Relaxed surfaces of PbPd2O4 (I41/a)

Miller indices refer to the conventional cell with roughly a = 5.8 Å, c = 10.1 Å. A slab's termination, or an adsorbate's site, needn't be the most stable one. Unless it was free, the lattice is the bulk crystal's, which may come from another functional.

A (101) slab (24 O, 6 Pb and 12 Pd atoms), relaxed in PBEsol with the first 18 atoms held:
42
Lattice="5.8324 0 0 -2.9162 5.7942 0 0 0 28.9871" pbc="T T F"
O 0.527 2.782 11.697
O 0.292 5.357 12.25
Pb 4.374 1.777 12.462
O 3.443 4.11 12.471
Pd -1.458 5.756 13.092
O 2.389 1.608 13.713
Pb 1.458 3.94 13.722
O 5.541 0.36 13.934
O -0.527 2.936 14.487
O 0.292 5.217 15.543
Pd 0 1.391 15.612
Pd 2.916 1.391 15.612
Pd -1.458 4.288 15.612
O 2.625 3.359 15.681
O -2.389 5.641 16.737
O 0.292 2.422 17.29
O 3.443 1.174 17.511
Pb 1.458 4.636 17.502
O 3.114 2.288 7.341
Pb -1.609 4.77 7.439
O 0.424 1.146 7.572
Pd 1.393 2.763 8.135
O 2.3 4.496 8.648
Pb 4.378 1.215 8.712
O -0.352 3.295 8.92
O 2.433 0.074 9.447
O 3.201 2.354 10.54
O 5.521 0.499 10.629
Pd 1.455 1.415 10.58
Pd -0.006 4.319 10.581
Pd 2.885 4.324 10.56
Pd 4.372 2.818 18.103
O -0.569 4.478 18.701
Pb 1.468 1.057 18.925
O 2.611 3.208 18.928
O 2.404 5.757 19.599
O 0.293 2.325 20.628
Pd 0.057 4.237 20.561
Pd 2.925 4.164 20.644
Pd 4.432 1.365 20.684
O 2.742 0.342 20.754
O 3.565 2.756 21.688

A (110) slab (48 O, 12 Pb and 24 Pd atoms), relaxed in PBEsol:
84
Lattice="8.2483 0 0 0 10.0138 0 0 0 26.7925" pbc="T T F"
Pb 0.904 8.796 7.298
O 3.305 1.611 7.354
O 7.906 6.743 7.48
O 1.966 4.523 7.736
O 7.079 9.383 7.783
Pd 1.869 2.552 8.195
Pd 4.002 0.146 8.313
Pd 6.297 7.612 8.278
Pd 0.061 5.065 8.42
O 5.511 5.845 8.625
O 1.136 0.784 8.732
O 4.616 8.38 8.978
Pb 3.201 6.106 9.147
O 0.324 3.271 9.191
Pb 7.135 1.207 9.283
O 5.682 3.28 9.401
O 1.581 8.277 9.442
O 4.95 0.762 9.948
O 0.887 5.766 10.058
Pd 2.034 0.001 10.317
Pd 4.147 2.512 10.311
Pd 6.22 4.979 10.254
Pd 0.006 7.497 10.364
O 3.261 4.233 10.74
O 7.361 9.226 10.782
O 2.523 1.733 11.18
O 6.641 6.703 11.185
Pb 5.131 8.669 11.297
Pb 1.037 3.687 11.376
O 7.798 1.697 11.508
O 3.677 6.708 11.464
O 7.055 4.191 11.897
O 2.919 9.21 11.896
Pd 6.191 2.473 12.379
Pd 4.139 4.989 12.357
Pd 2.075 7.47 12.35
Pd 8.247 9.986 12.372
O 5.317 0.742 12.829
O 1.191 5.74 12.827
O 4.584 3.253 13.243
O 0.457 8.242 13.221
Pb 3.107 1.204 13.394
Pb 7.203 6.211 13.399
O 5.727 8.26 13.55
O 1.605 3.235 13.571
O 0.871 0.733 13.965
O 4.994 5.749 13.964
Pd 8.236 2.463 14.442
Pd 2.064 4.979 14.42
Pd 4.119 7.48 14.414
Pd 6.172 9.995 14.436
O 7.391 4.203 14.896
O 3.255 9.198 14.895
O 6.634 1.701 15.329
O 2.512 6.704 15.284
Pb 1.025 8.694 15.417
Pb 5.179 3.662 15.495
O 3.67 1.696 15.607
O 7.787 6.74 15.613
O 2.95 4.219 16.011
O 7.049 9.24 16.053
Pd 2.056 2.49 16.429
Pd 0.028 5.008 16.476
Pd 6.164 7.519 16.481
Pd 4.09 9.986 16.538
O 1.175 0.76 16.734
O 5.36 5.769 16.844
O 0.481 3.27 17.351
O 4.629 8.287 17.392
Pb 3.175 6.214 17.51
Pb 7.109 1.099 17.645
O 1.738 8.278 17.602
O 5.694 3.374 17.815
O 0.926 5.791 18.061
O 4.799 0.838 18.168
Pd 2.001 0.058 18.373
Pd 4.013 2.605 18.515
Pd 6.309 5.153 18.48
Pd 0.193 7.559 18.597
O 3.231 4.376 19.01
O 0.096 9.53 19.056
O 2.404 1.736 19.312
O 7.005 6.618 19.439
Pb 1.158 3.789 19.495

A (211) slab (40 O, 10 Pb and 20 Pd atoms), relaxed in PBEsol with the first 20 atoms held:
70
Lattice="6.4867 0 0 -1.3795 10.4024 0 0 0 26.3665" pbc="T T F"
Pd 3.865 2.922 11.584
O 2.597 5.624 12.258
O 0.316 1.679 12.352
Pb 1.553 7.715 12.531
O -0.237 9.241 12.559
O 4.055 7.777 12.739
Pd 1.932 0.644 12.846
Pd 5.176 0.644 12.846
Pd 4.486 5.845 12.846
O 4.917 3.913 12.953
O 2.722 2.448 13.133
Pb 0.932 3.975 13.162
O 2.169 10.011 13.341
O -0.112 6.066 13.434
Pd 5.107 8.767 14.108
O 5.219 1.066 14.782
O 1.558 7.524 14.876
Pb 4.175 3.157 15.055
O 2.385 4.684 15.083
O 0.191 3.219 15.263
O 2.944 0.246 7.286
O 5.164 4.27 7.313
Pb 4.3 6.392 7.578
O 2.462 7.957 7.561
O 0.204 6.444 7.709
Pd 0.552 4.521 7.861
Pd 0.021 9.739 7.932
Pd 3.183 9.78 7.88
O 1.101 2.661 7.983
Pb 3.594 2.674 8.106
O 5.3 1.154 8.206
O 4.847 8.77 8.322
O 2.487 4.824 8.359
Pd 1.267 7.454 9.049
O -0.031 10.195 9.844
Pb 0.271 1.883 9.882
O 4.172 6.249 9.852
O 5.012 3.402 10.064
O 2.832 1.934 10.219
Pd 2.532 5.211 10.314
Pd 3.252 0.004 10.364
Pd 5.791 5.21 10.359
O 2.303 8.461 10.448
O 0.089 7.019 10.604
Pb 4.776 8.524 10.643
O 0.92 4.175 10.838
O 5.135 0.208 10.934
Pd 0.617 1.284 15.354
Pd -0.049 6.482 15.387
Pd 3.18 6.487 15.35
O -0.344 9.751 15.493
O 3.962 8.295 15.649
Pb 2.131 9.785 15.661
O 2.503 1.522 15.896
O 4.798 5.447 15.851
Pd 1.215 4.251 16.65
O 0.013 6.876 17.343
O 4.101 3.01 17.384
O 4.996 0.241 17.556
Pb -1.146 8.942 17.629
Pd 2.405 2.086 17.816
Pd 5.741 2.017 17.94
Pd 1.941 7.151 17.935
O 1.41 9.048 17.853
O 2.274 5.241 18
Pb 4.683 5.313 18.135
O 0.033 3.796 18.188
O 3.792 7.408 18.505
O 0.9 1.178 18.55
Pd 3.658 0.043 18.924

A (100) slab (32 O, 8 Pb and 16 Pd atoms), relaxed in PBEsol:
56
Lattice="5.8324 0 0 0 10.0138 0 0 0 26.0849" pbc="T T F"
O 2.409 1.006 7.083
O 2.887 3.875 7.162
Pd 1.413 2.611 7.364
O 0.286 4.22 7.516
O 5.566 1.645 7.707
Pb 1.477 5.895 8.453
Pd 2.945 0.102 8.629
Pb 4.4 3.538 8.609
Pd 5.831 0.01 8.683
O 0.237 8.25 9.456
O 3.283 1.744 9.707
O 5.266 5.714 9.729
O 2.455 4.201 9.874
Pd 4.344 7.47 10.035
Pd 1.502 2.481 10.17
O 3.45 9.201 10.32
O 0.579 0.729 10.432
O 5.549 3.221 10.61
O 2.618 6.693 10.613
Pd 5.8 4.975 11.511
Pb 1.455 8.622 11.461
Pb 4.419 1.17 11.633
Pd 2.934 4.999 11.601
O 0.256 6.706 12.448
O 3.246 3.26 12.531
O 2.404 0.761 12.681
O 5.338 9.211 12.746
Pd 1.491 2.488 13.005
Pd 4.353 7.495 13.017
O 0.506 4.205 13.277
O 3.44 5.768 13.341
O 2.598 8.267 13.491
O 5.588 1.699 13.575
Pb 1.425 6.176 14.39
Pd 2.91 10.006 14.421
Pd 0.044 9.982 14.512
Pb 4.389 3.615 14.562
O 3.226 1.686 15.41
O 0.295 8.228 15.412
O 5.265 5.736 15.591
O 2.394 4.194 15.702
Pd 4.342 7.488 15.853
Pd 1.5 2.463 15.988
O 3.389 9.208 16.149
O 0.578 0.707 16.294
O 2.562 6.751 16.316
O 5.607 3.243 16.567
Pd 0.013 5.017 17.339
Pd 2.899 5.109 17.394
Pb 1.444 8.545 17.414
Pb 4.367 0.888 17.57
O 0.278 6.652 18.315
O 5.558 9.227 18.506
Pd 4.431 7.618 18.658
O 3.435 6.013 18.94
O 2.957 8.882 18.86

A (211) slab (80 O, 20 Pb and 40 Pd atoms), relaxed in PBEsol:
140
Lattice="10.4934 0 0 1.7056 12.8608 0 0 0 27.0406" pbc="T T F"
Pd 3.731 8.586 7.479
O 6.041 3.162 7.946
O 2.278 5.909 7.893
O 6.887 9.645 7.919
O 3.122 12.338 7.898
Pb 8.247 3.776 8.207
O 10.028 5.397 8.198
O 10.848 11.812 8.176
Pb 9.084 10.205 8.256
O 8.005 1.389 8.35
O 8.825 7.811 8.361
Pd 6.06 1.293 8.528
Pd 1.221 4.413 8.515
O 4.934 7.476 8.532
Pd 6.883 7.756 8.451
Pd 2.032 10.831 8.464
Pd 0.736 1.12 8.57
Pd 1.548 7.534 8.578
O 4.137 1.018 8.675
O 2.86 3.401 8.848
Pb 4.639 4.796 8.751
Pb 5.566 11.497 8.783
O 3.698 9.891 8.886
O 10.507 2.902 8.973
O 6.872 5.797 9.008
O 11.312 9.328 8.986
O 7.822 12.206 9.045
Pd 8.843 0.2 9.697
Pd 9.685 6.632 9.703
O 1.227 1.11 10.48
O 8.101 3.915 10.484
O 2.07 7.56 10.506
O 8.974 10.339 10.537
Pb 3.421 1.909 10.563
O 5.164 3.442 10.74
Pb 4.337 8.27 10.731
O 6.037 9.895 10.757
O 4.022 5.808 10.877
O 4.867 12.24 10.918
Pd 6.873 2.44 11.013
Pd 2.045 5.651 11.013
Pd 7.285 5.675 10.953
Pd 7.724 8.879 11.037
Pd 2.895 12.064 11.036
Pd 8.174 12.101 11.006
O 10.556 5.471 11.09
O 11.406 11.89 11.091
O 8.565 1.423 11.248
Pb 10.29 3.006 11.29
O 9.412 7.854 11.267
Pb 11.15 9.435 11.318
O 5.649 0.972 11.516
O 6.489 7.407 11.51
O 1.998 3.75 11.579
O 2.85 10.178 11.624
Pd 4.854 4.657 12.268
Pd 5.716 11.087 12.293
O 7.704 5.54 12.898
O 8.567 11.979 12.948
O 3.234 1.887 12.958
O 4.102 8.337 13.055
O 0.318 1.437 13.206
Pb 9.905 6.319 13.171
O 1.167 7.871 13.233
Pb 10.786 12.735 13.205
O 9.643 3.806 13.376
O 10.507 10.241 13.407
Pd 2.005 0.43 13.52
Pd 2.435 3.634 13.49
Pd 7.673 3.64 13.498
Pd 2.858 6.86 13.52
Pd 8.536 10.081 13.543
O 5.702 3.479 13.634
Pd 3.281 10.087 13.551
O 6.566 9.914 13.665
Pb 5.423 0.986 13.836
O 4.548 5.85 13.808
O 5.397 12.284 13.834
Pb 6.304 7.402 13.87
O 1.613 5.383 13.986
O 7.642 1.741 14.093
O 8.505 8.181 14.142
O 2.481 11.833 14.083
Pd 10.493 2.634 14.747
Pd 11.355 9.064 14.773
O 2.866 3.543 15.417
O 9.719 6.314 15.531
O 3.717 9.971 15.462
O 10.56 12.749 15.524
Pb 5.059 4.285 15.723
O 6.797 5.867 15.773
Pb 5.919 10.715 15.75
O 7.644 12.297 15.793
O 4.803 1.831 15.949
Pd 8.035 1.619 16.035
Pd 2.82 1.656 16.005
Pd 8.485 4.841 16.004
Pd 3.67 8.07 16.028
O 5.653 8.25 15.951
Pd 9.336 11.281 16.028
O 0.849 1.481 16.122
Pd 8.924 8.046 16.087
O 1.693 7.913 16.163
O 10.172 3.825 16.283
Pb 1.378 5.451 16.31
O 11.045 10.279 16.3
O 7.235 3.382 16.504
O 3.645 6.161 16.535
Pb 2.294 11.812 16.478
O 8.108 9.805 16.556
O 4.488 12.611 16.561
Pd 5.661 0.66 17.344
Pd 6.524 7.089 17.338
O 8.387 1.515 17.996
O 9.337 7.924 18.033
O 4.896 4.392 18.054
O 5.702 10.819 18.068
O 2.017 3.83 18.155
O 2.855 10.319 18.192
Pb 10.643 2.224 18.257
Pb 11.57 8.925 18.29
O 12.071 12.703 18.366
Pd 4.168 6.187 18.463
O 11.275 6.245 18.509
Pd 4.494 9.307 18.526
Pd 10.149 12.428 18.512
Pd 4.98 12.601 18.471
Pd 3.683 2.89 18.577
Pd 9.326 5.965 18.589
O 7.384 5.909 18.68
O 8.204 12.331 18.69
Pb 7.125 3.516 18.784
O 6.181 8.324 18.842
Pb 7.962 9.945 18.834
O 5.361 1.909 18.864
O 2.594 1.382 19.143
O 9.322 4.076 19.121
O 3.437 7.811 19.148
O 10.168 10.559 19.095
Pd 1.985 5.134 19.561
